Relaxed structures from a DFT study of these cases:
- Cu on In's site with added H near the interface of amorphous Al2O3 on bixbyite In2O3(001)
- Cu on In's site near the interface of amorphous Al2O3 on bixbyite In2O3(001)

They can include metastable forms and reference structures, such as a clean host or a free molecule. Learned potentials proposed many of the starting structures, and made any amorphous part.

A periodic cell (Al44CuHIn47O138, charge -1), relaxed in r2SCAN:
231
Lattice="10.1571 0 0 0 10.1571 0 0 0 26.5713" pbc="T T T"
O 6.491 4.04 0.112
O 1.955 4.518 0.244
O 3.88 9.476 0.336
In 2.672 7.773 0.948
In 7.874 2.7 1.116
In 0.088 4.963 1.081
In 7.606 7.761 1.143
In 0.211 9.837 1.066
In 5.287 0.577 1.248
In 2.706 2.798 1.23
In 5.352 5.442 1.259
O 9.313 1.248 2.083
O 1.198 6.447 2.133
O 6.311 9.103 2.128
O 4.202 4.038 2.218
O 4.009 6.8 2.325
O 1.722 9.175 2.402
O 3.66 1.345 2.536
O 8.736 4.144 2.474
O 6.798 6.346 2.522
O 9.077 8.663 2.466
O 6.503 1.748 2.616
O 1.364 3.649 2.663
In 7.826 0.129 3.33
In 2.658 5.254 3.319
In 9.978 2.686 3.683
In 0.482 7.768 3.661
In 5.522 7.768 3.675
In 4.918 2.686 3.766
In 2.666 0.16 3.992
In 7.794 5.233 4.067
O 1.355 1.716 4.818
O 6.447 3.686 4.823
O 9.106 6.819 4.821
O 4.003 8.728 4.752
O 8.745 1.284 4.861
O 3.66 4.146 4.897
O 1.73 6.367 4.876
O 6.791 9.195 4.854
O 6.321 6.444 5.239
O 1.254 9.119 5.207
O 4.101 1.338 5.269
O 9.211 4.044 5.255
In 0.164 0.515 6.221
In 2.69 2.711 6.232
In 7.782 2.708 6.237
In 0.164 5.593 6.239
In 2.684 7.777 6.223
In 7.748 7.779 6.229
In 5.228 9.974 6.217
In 5.222 4.903 6.252
O 6.341 1.372 7.178
O 1.274 4.056 7.191
O 4.102 6.44 7.207
O 9.178 9.14 7.155
O 3.651 9.208 7.545
O 1.725 1.28 7.576
O 9.127 1.74 7.637
O 6.811 4.137 7.559
O 8.746 6.38 7.606
O 1.348 6.827 7.648
O 6.413 8.759 7.632
O 4.038 3.66 7.664
In 7.754 0.193 8.407
In 2.682 5.23 8.472
In 9.975 7.851 8.722
In 0.511 2.717 8.777
In 5.574 2.712 8.788
In 4.878 7.789 8.766
In 2.684 0.165 9.112
In 7.805 5.218 9.119
O 6.475 6.821 9.831
O 4.024 1.721 9.925
O 9.105 3.682 9.853
O 1.334 8.764 9.885
O 8.72 9.241 9.927
O 6.795 1.294 9.952
O 1.753 4.062 9.973
O 3.669 6.385 9.969
O 6.367 4.071 10.31
O 4.091 9.14 10.327
O 1.253 1.344 10.356
O 9.26 6.569 10.382
H 9.98 6.399 11.038
In 5.186 0.543 11.335
In 2.686 2.67 11.347
In 7.795 2.727 11.3
In 5.255 5.608 11.295
In 2.663 7.8 11.309
In 7.684 7.854 11.289
In 0.117 10.002 11.318
Cu 0.208 4.291 11.357
O 4.145 4.031 12.163
O 1.195 6.451 12.283
O 6.257 9.148 12.256
O 9.171 1.35 12.389
O 6.415 1.817 12.645
O 6.803 6.387 12.603
O 9.08 8.767 12.649
O 8.745 4.06 12.681
O 4.019 6.868 12.697
O 1.675 9.21 12.665
O 1.419 3.566 12.845
O 3.635 1.297 12.856
In 2.663 5.265 13.329
In 7.664 0.142 13.445
In 0.403 7.711 13.779
In 9.973 2.73 13.937
In 4.915 2.764 13.853
In 5.497 7.744 13.941
In 7.895 5.31 14.125
In 2.555 0.068 14.28
O 3.83 4.313 14.789
O 8.92 6.984 14.884
O 6.965 8.967 14.896
O 4.141 9.04 15.024
O 1.057 1.402 15.102
O 6.705 3.579 15.089
O 8.671 1.126 15.221
O 5.792 1.25 15.213
O 2.085 6.287 15.232
O 6.132 6.172 15.262
O 9.323 4.157 15.38
O 1.094 8.892 15.449
Al 7.244 2.014 15.788
Al 7.989 8.068 15.947
Al 4.771 0.143 16.095
Al 10.129 0.171 16.098
Al 6.018 4.754 16.241
O 3.344 1.175 16.291
Al 3.044 4.954 16.253
O 1.606 3.877 16.43
Al 1.659 7.339 16.637
Al 1.905 2.091 16.726
Al 0.062 4.79 16.729
O 9.126 9.06 16.933
O 4.623 4.099 17.109
O 0.116 6.52 17.221
O 7.446 4.885 17.397
O 7.057 7.615 17.369
O 0.617 1.082 17.541
O 7.301 2.066 17.561
O 2.865 6.151 17.614
O 5.571 9.902 17.592
O 1.46 8.523 18.021
O 9.761 3.95 18.33
Al 7.996 3.487 18.403
Al 7.579 6.325 18.402
Al 9.865 8.126 18.358
O 2.445 2.772 18.48
Al 4.163 3.203 18.542
Al 5.852 8.306 18.577
Al 6.515 0.817 18.714
O 4.142 8.009 18.987
Al 0.752 0.699 19.271
Al 2.591 8.719 19.349
O 5.014 1.824 19.381
Al 1.089 3.583 19.356
Al 3.379 6.238 19.37
O 6.197 6.596 19.404
O 8.89 6.95 19.454
O 4.281 4.572 19.644
O 6.813 9.41 19.607
O 9.74 9.527 19.618
O 6.933 3.909 19.722
O 2.455 0.269 19.77
O 7.721 1.444 20.047
O 0.298 2.185 20.171
O 1.878 4.859 20.276
O 2.101 7.313 20.282
Al 5.937 5.311 20.592
Al 8.235 9.83 20.661
Al 3.931 1.019 20.766
Al 6.482 2.566 20.909
O 4.285 6.267 21.211
Al 8.561 6.781 21.253
Al 3.674 4.25 21.405
O 3.097 2.48 21.509
Al 9.252 2.265 21.551
Al 1.658 6.167 21.629
O 5.534 1.223 21.732
O 7.303 5.675 21.735
O 5.437 3.945 21.78
O 7.896 8.368 21.8
O 3.74 9.498 21.77
O 9.166 0.537 22.02
O 10.048 6.117 21.997
O 7.75 2.948 22.104
Al 3.989 7.723 22.191
O 0.143 3.389 22.495
O 2.499 4.681 22.705
Al 1.824 2.859 22.808
O 1.492 0.974 22.936
O 2.393 7.36 22.85
Al 6.932 4.239 23.079
Al 2.936 0.001 23.197
Al 6.944 8.294 23.343
Al 0.005 0.083 23.398
Al 9.951 4.954 23.397
Al 5.735 1.191 23.475
O 5.219 7.745 23.485
O 0.108 8.577 23.948
O 6.905 10.024 23.978
O 4.112 0.924 24.118
O 6.163 2.736 24.16
O 8.428 4.671 24.165
O 6.122 5.397 24.162
O 7.949 7.373 24.434
Al 1.754 7.71 24.534
O 1.657 3.15 24.588
O 0.85 5.878 24.552
O 2.496 9.357 24.651
O 9.495 1.062 24.778
Al 4.831 6.361 24.887
Al 2.33 4.872 25.129
O 4.112 4.588 25.297
Al 7.486 5.792 25.265
Al 7.93 0.358 25.374
O 3.135 6.814 25.43
Al 9.45 7.772 25.391
Al 0.473 2.258 25.573
Al 5.274 3.278 25.574
Al 3.234 0.48 25.746
O 6.02 6.739 26.282
O 0.881 8.075 26.314
O 8.614 9.152 26.302
O 4.227 2.015 26.425
O 1.6 1.177 26.518
O 6.944 1.183 26.51
O 8.792 6.343 26.539
O 9.59 3.232 26.55

A periodic cell (Al44CuHIn47O138, net moment 1 μB), relaxed in r2SCAN:
231
Lattice="10.1571 0 0 0 10.1571 0 0 0 26.5713" pbc="T T T"
O 6.486 4.033 0.129
O 1.962 4.531 0.257
O 3.879 9.484 0.345
In 2.677 7.779 0.945
In 7.876 2.702 1.116
In 0.087 4.972 1.075
In 7.602 7.764 1.136
In 0.213 9.841 1.062
In 5.29 0.585 1.247
In 2.707 2.801 1.227
In 5.347 5.443 1.253
O 9.315 1.25 2.093
O 1.195 6.449 2.141
O 6.31 9.107 2.131
O 4.199 4.046 2.231
O 4.006 6.803 2.33
O 1.718 9.179 2.41
O 3.66 1.351 2.544
O 8.739 4.147 2.483
O 6.793 6.349 2.526
O 9.073 8.665 2.471
O 6.503 1.751 2.626
O 1.369 3.647 2.672
In 7.825 0.131 3.325
In 2.654 5.256 3.315
In 9.976 2.689 3.679
In 0.479 7.771 3.656
In 5.52 7.771 3.667
In 4.914 2.689 3.765
In 2.662 0.165 3.989
In 7.79 5.236 4.064
O 1.35 1.721 4.829
O 6.439 3.693 4.83
O 9.104 6.821 4.827
O 4.002 8.732 4.754
O 8.74 1.288 4.865
O 3.654 4.149 4.912
O 1.726 6.364 4.882
O 6.789 9.199 4.856
O 6.315 6.447 5.244
O 1.252 9.121 5.211
O 4.095 1.344 5.279
O 9.209 4.047 5.267
In 0.155 0.516 6.214
In 2.686 2.717 6.234
In 7.773 2.709 6.23
In 0.159 5.597 6.238
In 2.68 7.778 6.217
In 7.743 7.783 6.223
In 5.224 9.973 6.21
In 5.212 4.909 6.255
O 6.333 1.374 7.179
O 1.269 4.062 7.222
O 4.09 6.441 7.211
O 9.172 9.144 7.154
O 3.646 9.208 7.542
O 1.717 1.284 7.578
O 9.113 1.746 7.643
O 6.802 4.137 7.563
O 8.74 6.384 7.613
O 1.34 6.83 7.649
O 6.408 8.759 7.631
O 4.015 3.674 7.692
In 7.745 0.189 8.402
In 2.655 5.241 8.484
In 9.969 7.858 8.722
In 0.501 2.703 8.767
In 5.569 2.713 8.782
In 4.872 7.787 8.759
In 2.682 0.162 9.105
In 7.793 5.229 9.116
O 6.468 6.823 9.833
O 6.788 1.295 9.947
O 4.019 1.72 9.918
O 9.123 3.707 9.875
O 1.333 8.771 9.881
O 8.717 9.246 9.925
O 1.679 4.085 10.03
O 3.658 6.376 9.966
O 6.374 4.071 10.309
O 4.093 9.138 10.319
O 1.25 1.354 10.353
O 9.277 6.572 10.391
H 10.002 6.456 11.054
In 5.184 0.537 11.335
In 2.699 2.658 11.349
In 7.779 2.717 11.293
Cu 0.188 4.261 11.346
In 5.256 5.608 11.294
In 2.665 7.807 11.307
In 7.689 7.857 11.29
In 0.119 10.005 11.318
O 4.137 4.032 12.149
O 1.189 6.455 12.268
O 6.261 9.147 12.253
O 9.168 1.365 12.381
O 6.414 1.823 12.641
O 8.824 4.092 12.607
O 6.818 6.372 12.592
O 9.086 8.776 12.645
O 4.029 6.87 12.684
O 1.683 9.214 12.658
O 3.634 1.298 12.847
O 1.38 3.595 12.786
In 2.665 5.277 13.322
In 7.665 0.142 13.45
In 0.412 7.717 13.781
In 9.983 2.712 13.947
In 4.914 2.76 13.861
In 5.504 7.739 13.946
In 7.915 5.314 14.107
In 2.565 0.061 14.286
O 3.801 4.288 14.769
O 8.925 6.989 14.868
O 6.974 8.963 14.892
O 4.156 9.037 15.014
O 1.067 1.402 15.091
O 6.726 3.58 15.066
O 8.682 1.135 15.209
O 5.803 1.247 15.202
O 6.137 6.156 15.241
O 2.097 6.294 15.216
O 9.337 4.172 15.339
O 1.104 8.897 15.441
Al 7.25 2.013 15.785
Al 8.002 8.069 15.948
Al 4.784 0.139 16.091
Al 10.143 0.168 16.1
Al 6.048 4.753 16.242
Al 3.049 4.946 16.246
O 3.351 1.172 16.266
O 1.603 3.874 16.408
Al 1.668 7.328 16.64
Al 1.92 2.094 16.727
Al 0.06 4.787 16.718
O 9.136 9.063 16.927
O 4.638 4.098 17.088
O 0.117 6.517 17.203
O 7.471 4.88 17.39
O 7.066 7.604 17.36
O 0.634 1.082 17.535
O 7.305 2.069 17.552
O 2.864 6.14 17.605
O 5.584 9.9 17.585
O 1.469 8.517 18.015
O 9.774 3.943 18.315
Al 8.009 3.478 18.411
Al 7.595 6.322 18.403
Al 9.874 8.131 18.36
O 2.461 2.783 18.462
Al 4.182 3.211 18.536
Al 5.863 8.302 18.576
Al 6.521 0.818 18.712
O 4.149 8.002 18.972
Al 0.763 0.705 19.271
Al 1.104 3.588 19.35
Al 2.604 8.721 19.343
O 5.023 1.827 19.373
Al 3.377 6.234 19.367
O 6.215 6.601 19.403
O 8.906 6.952 19.451
O 4.295 4.577 19.636
O 6.824 9.412 19.602
O 9.749 9.533 19.613
O 6.943 3.918 19.719
O 2.467 0.273 19.76
O 7.73 1.453 20.035
O 0.311 2.193 20.166
O 1.893 4.869 20.263
O 2.11 7.321 20.281
Al 5.947 5.32 20.594
Al 8.244 9.836 20.659
Al 3.941 1.024 20.764
Al 6.494 2.574 20.907
O 4.294 6.27 21.208
Al 8.572 6.786 21.253
Al 3.687 4.254 21.403
O 3.106 2.485 21.505
Al 9.268 2.274 21.554
Al 1.669 6.173 21.628
O 5.545 1.23 21.728
O 7.312 5.683 21.739
O 5.449 3.951 21.778
O 7.907 8.375 21.799
O 3.749 9.504 21.769
O 9.177 0.544 22.016
O 10.06 6.122 21.997
O 7.763 2.954 22.102
Al 3.999 7.727 22.189
O 0.156 3.395 22.498
O 2.507 4.685 22.7
Al 1.837 2.867 22.811
O 1.501 0.982 22.942
O 2.405 7.363 22.851
Al 6.943 4.244 23.079
Al 2.945 0.006 23.197
Al 6.953 8.301 23.34
Al 0.013 0.089 23.397
Al 9.964 4.961 23.397
Al 5.742 1.197 23.472
O 5.228 7.746 23.487
O 0.118 8.584 23.952
O 6.911 10.03 23.978
O 4.12 0.931 24.12
O 6.174 2.74 24.163
O 8.441 4.678 24.167
O 6.131 5.398 24.169
O 7.957 7.384 24.437
Al 1.764 7.716 24.53
O 1.665 3.16 24.596
O 0.859 5.888 24.558
O 2.506 9.362 24.653
O 9.5 1.066 24.78
Al 4.84 6.371 24.886
Al 2.336 4.881 25.138
O 4.119 4.598 25.31
Al 7.499 5.803 25.259
Al 7.934 0.363 25.374
O 3.143 6.824 25.439
Al 9.459 7.781 25.392
Al 0.476 2.264 25.571
Al 5.279 3.282 25.574
Al 3.239 0.484 25.745
O 6.029 6.745 26.288
O 0.886 8.086 26.324
O 8.619 9.157 26.307
O 4.23 2.02 26.431
O 1.602 1.183 26.525
O 6.952 1.181 26.52
O 8.799 6.348 26.543
O 9.597 3.234 26.56

A periodic cell (Al44CuHIn47O138, net moment 1 μB), relaxed in r2SCAN:
231
Lattice="10.1571 0 0 0 10.1571 0 0 0 26.5713" pbc="T T T"
O 6.491 4.037 0.128
O 1.968 4.524 0.266
O 3.888 9.486 0.345
In 2.686 7.781 0.95
In 7.884 2.704 1.119
In 0.094 4.969 1.086
In 7.612 7.766 1.143
In 0.222 9.844 1.065
In 2.716 2.798 1.239
In 5.299 0.585 1.251
In 5.359 5.445 1.262
O 9.324 1.252 2.093
O 1.21 6.448 2.14
O 6.319 9.107 2.136
O 4.21 4.045 2.235
O 4.017 6.804 2.335
O 1.73 9.18 2.41
O 3.672 1.349 2.549
O 8.747 4.145 2.485
O 6.805 6.349 2.529
O 9.085 8.668 2.468
O 6.513 1.753 2.627
O 1.378 3.646 2.682
In 7.835 0.131 3.329
In 2.668 5.255 3.323
In 9.986 2.682 3.689
In 0.49 7.769 3.654
In 5.532 7.768 3.678
In 4.929 2.69 3.773
In 2.675 0.162 3.996
In 7.8 5.233 4.07
O 1.36 1.71 4.835
O 6.453 3.688 4.843
O 9.116 6.817 4.811
O 4.013 8.73 4.761
O 8.751 1.28 4.871
O 3.672 4.15 4.918
O 1.737 6.362 4.885
O 6.806 9.194 4.86
O 6.328 6.445 5.248
O 1.262 9.113 5.208
O 4.11 1.342 5.282
O 9.221 4.04 5.266
In 0.16 0.49 6.222
In 2.699 2.716 6.232
In 7.788 2.711 6.247
In 0.166 5.595 6.237
In 2.682 7.776 6.225
In 7.77 7.778 6.228
In 5.243 9.973 6.213
In 5.235 4.907 6.271
O 6.349 1.369 7.188
O 1.277 4.053 7.215
O 4.097 6.437 7.214
O 9.201 9.113 7.191
O 3.658 9.206 7.543
O 1.731 1.28 7.574
O 9.127 1.722 7.636
O 6.824 4.141 7.589
O 8.745 6.355 7.575
O 6.424 8.755 7.629
O 4.024 3.674 7.699
O 1.348 6.824 7.659
In 7.768 0.167 8.409
In 2.654 5.241 8.479
In 4.885 7.782 8.745
In 0.51 2.688 8.752
In 5.59 2.719 8.783
In 9.958 7.771 8.8
In 2.694 0.17 9.095
In 7.843 5.253 9.161
O 6.432 6.819 9.842
O 6.795 1.279 9.947
O 4.031 1.728 9.925
O 9.109 3.628 9.854
O 1.35 8.773 9.893
O 1.667 4.087 10.024
O 3.636 6.387 9.977
O 8.733 9.241 9.953
O 6.382 4.066 10.325
O 4.121 9.157 10.303
O 1.263 1.351 10.36
O 9.269 6.475 10.409
In 5.211 0.53 11.326
In 2.696 2.666 11.337
In 7.775 2.697 11.288
Cu 0.138 4.258 11.295
In 5.246 5.604 11.272
In 7.753 7.779 11.285
In 2.716 7.874 11.29
In 0.125 10 11.315
H 0.37 6.449 11.545
O 4.132 4.036 12.155
O 1.118 6.533 12.228
O 6.28 9.115 12.239
O 9.179 1.36 12.389
O 6.418 1.806 12.65
O 8.804 4.086 12.602
O 6.776 6.361 12.609
O 3.964 6.863 12.697
O 9.098 8.777 12.665
O 1.69 9.197 12.684
O 3.625 1.31 12.846
O 1.359 3.661 12.761
In 2.679 5.253 13.327
In 7.669 0.122 13.439
In 0.392 7.773 13.845
In 9.977 2.726 13.932
In 4.918 2.752 13.858
In 5.5 7.74 13.93
In 7.895 5.309 14.103
In 2.569 0.082 14.294
O 3.797 4.277 14.78
O 8.903 6.99 14.872
O 6.959 8.971 14.899
O 4.151 9.034 15.007
O 1.057 1.422 15.087
O 6.716 3.582 15.069
O 8.673 1.133 15.211
O 5.786 1.253 15.212
O 6.116 6.161 15.248
O 2.05 6.308 15.169
O 9.329 4.179 15.329
O 1.111 8.926 15.471
Al 7.241 2.011 15.784
Al 7.982 8.075 15.954
Al 4.779 0.13 16.093
Al 10.125 0.19 16.107
Al 6.041 4.756 16.247
Al 3.047 4.936 16.25
O 3.337 1.161 16.262
O 1.594 3.882 16.404
Al 1.664 7.332 16.64
Al 1.913 2.098 16.725
Al 0.047 4.791 16.712
O 9.128 9.067 16.926
O 4.63 4.099 17.093
O 0.114 6.52 17.194
O 7.466 4.883 17.391
O 7.059 7.605 17.367
O 0.626 1.092 17.537
O 7.297 2.07 17.551
O 2.858 6.151 17.577
O 5.575 9.897 17.59
O 1.464 8.513 18.022
O 9.765 3.943 18.306
Al 8.002 3.477 18.41
Al 7.593 6.322 18.408
Al 9.869 8.138 18.361
O 2.456 2.787 18.454
Al 4.178 3.21 18.541
Al 5.856 8.299 18.584
Al 6.515 0.818 18.714
O 4.141 7.991 18.968
Al 0.76 0.71 19.274
Al 1.097 3.595 19.341
Al 2.603 8.725 19.347
O 5.017 1.826 19.372
Al 3.349 6.225 19.365
O 6.217 6.606 19.411
O 8.908 6.954 19.451
O 4.288 4.58 19.636
O 6.817 9.414 19.606
O 9.744 9.54 19.61
O 6.938 3.922 19.719
O 2.465 0.277 19.759
O 7.726 1.456 20.031
O 0.31 2.201 20.165
O 1.882 4.895 20.226
O 2.109 7.331 20.289
Al 5.948 5.327 20.599
Al 8.241 9.84 20.661
Al 3.942 1.026 20.767
Al 6.497 2.577 20.91
O 4.294 6.268 21.214
Al 8.575 6.789 21.256
Al 3.699 4.258 21.407
O 3.109 2.491 21.5
Al 9.272 2.278 21.558
Al 1.67 6.176 21.63
O 5.547 1.234 21.729
O 7.316 5.684 21.74
O 5.453 3.953 21.78
O 7.908 8.378 21.799
O 3.751 9.506 21.768
O 9.181 0.547 22.014
O 10.062 6.125 22
O 7.767 2.957 22.101
Al 4.001 7.727 22.192
O 0.158 3.398 22.499
O 2.497 4.69 22.673
Al 1.839 2.87 22.808
O 1.506 0.985 22.939
O 2.408 7.365 22.856
Al 6.95 4.247 23.084
Al 2.949 0.008 23.199
Al 6.956 8.303 23.344
Al 0.017 0.092 23.398
Al 9.971 4.963 23.402
Al 5.747 1.2 23.474
O 5.232 7.75 23.488
O 0.122 8.587 23.953
O 6.917 10.034 23.979
O 4.124 0.935 24.119
O 6.178 2.744 24.163
O 8.446 4.68 24.169
O 6.137 5.402 24.17
O 7.963 7.386 24.439
Al 1.769 7.719 24.537
O 1.671 3.167 24.592
O 0.868 5.887 24.56
O 2.511 9.365 24.655
O 9.507 1.072 24.779
Al 4.844 6.371 24.89
Al 2.339 4.884 25.154
O 4.12 4.597 25.298
Al 7.504 5.805 25.264
Al 7.941 0.367 25.375
O 3.148 6.824 25.446
Al 9.463 7.785 25.395
Al 0.485 2.268 25.572
Al 5.283 3.285 25.575
Al 3.246 0.488 25.748
O 6.034 6.745 26.291
O 0.893 8.087 26.324
O 8.625 9.162 26.308
O 4.236 2.022 26.433
O 1.609 1.187 26.525
O 6.957 1.186 26.519
O 8.805 6.352 26.545
O 9.603 3.238 26.559

A periodic cell (Al44CuHIn47O138, net moment 1 μB), relaxed in r2SCAN:
231
Lattice="10.1571 0 0 0 10.1571 0 0 0 26.5713" pbc="T T T"
O 6.5 4.03 0.124
O 1.969 4.518 0.258
O 3.892 9.475 0.342
In 2.689 7.769 0.943
In 7.888 2.695 1.117
In 0.096 4.962 1.075
In 7.613 7.755 1.139
In 0.225 9.832 1.062
In 5.303 0.572 1.246
In 2.716 2.79 1.228
In 5.359 5.437 1.252
O 9.327 1.24 2.096
O 1.211 6.437 2.134
O 6.321 9.096 2.136
O 4.213 4.034 2.219
O 4.02 6.794 2.331
O 1.733 9.166 2.407
O 3.674 1.338 2.541
O 8.754 4.134 2.482
O 6.806 6.337 2.526
O 9.088 8.655 2.468
O 6.521 1.738 2.624
O 1.384 3.634 2.678
In 7.841 0.116 3.325
In 2.671 5.246 3.31
In 9.994 2.669 3.684
In 0.496 7.757 3.651
In 5.536 7.755 3.675
In 4.933 2.679 3.753
In 2.681 0.145 3.987
In 7.805 5.221 4.063
O 1.363 1.688 4.828
O 6.457 3.672 4.83
O 9.123 6.804 4.813
O 4.018 8.715 4.761
O 8.762 1.257 4.876
O 3.683 4.141 4.893
O 1.744 6.353 4.876
O 6.81 9.184 4.859
O 6.34 6.432 5.247
O 1.266 9.1 5.209
O 4.125 1.326 5.267
O 9.214 4.023 5.262
In 0.171 0.475 6.234
In 2.715 2.7 6.198
In 7.782 2.676 6.219
In 0.173 5.579 6.223
In 2.685 7.766 6.224
In 7.78 7.777 6.222
In 5.243 9.956 6.213
In 5.239 4.892 6.252
O 6.362 1.343 7.195
O 1.302 4.038 7.154
O 4.111 6.428 7.206
O 9.208 9.105 7.203
O 3.656 9.197 7.548
O 1.76 1.256 7.562
O 6.823 4.109 7.578
O 8.745 6.354 7.584
O 1.348 6.801 7.65
O 6.42 8.732 7.628
O 9.137 1.726 7.667
O 4.044 3.649 7.66
In 7.765 0.121 8.425
In 2.69 5.233 8.456
In 0.649 2.703 8.751
In 5.564 2.692 8.789
In 9.971 7.712 8.821
In 4.866 7.79 8.763
H 8.517 2.833 8.931
In 2.693 0.154 9.119
In 7.745 5.291 9.126
O 8.922 3.429 9.596
O 4.013 1.74 9.945
O 1.705 4.103 9.939
O 6.424 6.845 9.859
O 1.332 8.752 9.889
O 6.815 1.285 9.953
O 3.648 6.39 9.97
O 8.729 9.146 9.951
O 6.36 4.073 10.321
O 4.093 9.152 10.326
O 1.259 1.346 10.359
O 9.216 6.28 10.425
In 5.172 0.537 11.349
In 2.63 2.747 11.337
In 7.742 2.728 11.35
In 5.236 5.617 11.298
In 2.676 7.826 11.31
In 7.755 7.754 11.323
In 0.118 9.995 11.312
Cu 0.105 5.052 11.61
O 4.12 4.05 12.176
O 6.286 9.135 12.236
O 1.26 6.496 12.334
O 9.16 1.375 12.37
O 8.738 4.128 12.58
O 6.785 6.365 12.624
O 6.385 1.806 12.664
O 1.271 3.784 12.701
O 4.035 6.894 12.692
O 9.098 8.776 12.659
O 1.68 9.224 12.664
O 3.578 1.347 12.845
In 7.668 0.127 13.439
In 2.714 5.306 13.372
In 0.411 7.751 13.813
In 4.886 2.751 13.875
In 9.985 2.761 13.883
In 5.505 7.763 13.946
In 7.872 5.317 14.136
In 2.55 0.089 14.287
O 3.78 4.264 14.808
O 8.91 6.997 14.869
O 6.967 8.976 14.902
O 4.143 9.056 15.006
O 1.047 1.452 15.071
O 6.71 3.585 15.081
O 8.666 1.138 15.198
O 5.777 1.259 15.221
O 2.124 6.32 15.246
O 9.338 4.19 15.313
O 6.098 6.162 15.261
O 1.096 8.936 15.451
Al 7.238 2.011 15.784
Al 7.998 8.084 15.955
Al 4.761 0.146 16.101
Al 10.12 0.201 16.089
O 3.325 1.177 16.267
Al 6.033 4.756 16.26
Al 3.045 4.954 16.281
O 1.588 3.897 16.422
Al 1.902 2.115 16.72
Al 0.041 4.798 16.713
Al 1.672 7.333 16.669
O 9.13 9.082 16.928
O 4.629 4.107 17.113
O 0.108 6.529 17.2
O 7.47 4.884 17.391
O 7.066 7.611 17.366
O 0.621 1.099 17.527
O 7.3 2.069 17.552
O 2.854 6.144 17.637
O 5.568 9.9 17.59
O 1.463 8.524 18.03
O 9.762 3.951 18.313
Al 8.002 3.477 18.412
Al 7.595 6.326 18.406
Al 9.863 8.149 18.361
O 2.449 2.79 18.464
Al 4.17 3.21 18.552
Al 5.856 8.302 18.58
Al 6.514 0.818 18.713
O 4.144 8.008 18.988
Al 0.76 0.716 19.265
Al 1.094 3.601 19.349
O 5.015 1.824 19.377
Al 3.374 6.237 19.392
O 6.208 6.597 19.4
Al 2.599 8.726 19.36
O 8.905 6.961 19.454
O 6.821 9.412 19.602
O 9.744 9.547 19.611
O 6.935 3.917 19.719
O 4.288 4.573 19.654
O 2.461 0.281 19.765
O 7.723 1.453 20.033
O 0.305 2.203 20.165
O 1.883 4.876 20.271
O 2.109 7.327 20.299
Al 5.947 5.319 20.597
Al 8.24 9.841 20.659
Al 3.94 1.023 20.769
Al 6.496 2.572 20.911
O 4.296 6.271 21.215
Al 8.574 6.789 21.256
Al 3.693 4.251 21.418
O 3.11 2.484 21.512
Al 9.273 2.276 21.56
Al 1.667 6.173 21.639
O 5.547 1.228 21.73
O 7.314 5.684 21.737
O 5.453 3.95 21.787
O 7.907 8.378 21.8
O 3.748 9.503 21.77
O 9.177 0.546 22.017
O 10.058 6.123 22.005
O 7.767 2.956 22.1
Al 4 7.728 22.195
O 0.16 3.394 22.506
O 2.511 4.683 22.708
Al 1.84 2.862 22.816
O 1.502 0.978 22.941
O 2.409 7.359 22.861
Al 6.946 4.242 23.081
Al 2.946 0.004 23.2
Al 6.956 8.298 23.343
Al 0.014 0.084 23.396
Al 9.965 4.959 23.403
Al 5.746 1.193 23.475
O 5.231 7.746 23.491
O 0.121 8.579 23.953
O 6.915 10.026 23.981
O 4.124 0.926 24.12
O 6.179 2.736 24.163
O 8.441 4.673 24.17
O 6.134 5.397 24.169
O 7.962 7.378 24.438
Al 1.768 7.713 24.538
O 1.676 3.149 24.599
O 0.863 5.88 24.563
O 2.51 9.359 24.656
O 9.507 1.06 24.782
Al 4.844 6.368 24.889
Al 2.342 4.871 25.139
O 4.126 4.593 25.313
Al 7.501 5.796 25.262
Al 7.941 0.356 25.375
O 3.148 6.819 25.445
Al 9.463 7.774 25.392
Al 0.486 2.254 25.573
Al 5.287 3.277 25.576
Al 3.248 0.478 25.747
O 6.036 6.741 26.289
O 0.892 8.078 26.324
O 8.625 9.151 26.308
O 4.24 2.012 26.431
O 1.611 1.174 26.528
O 6.96 1.176 26.52
O 8.805 6.342 26.543
O 9.605 3.226 26.558
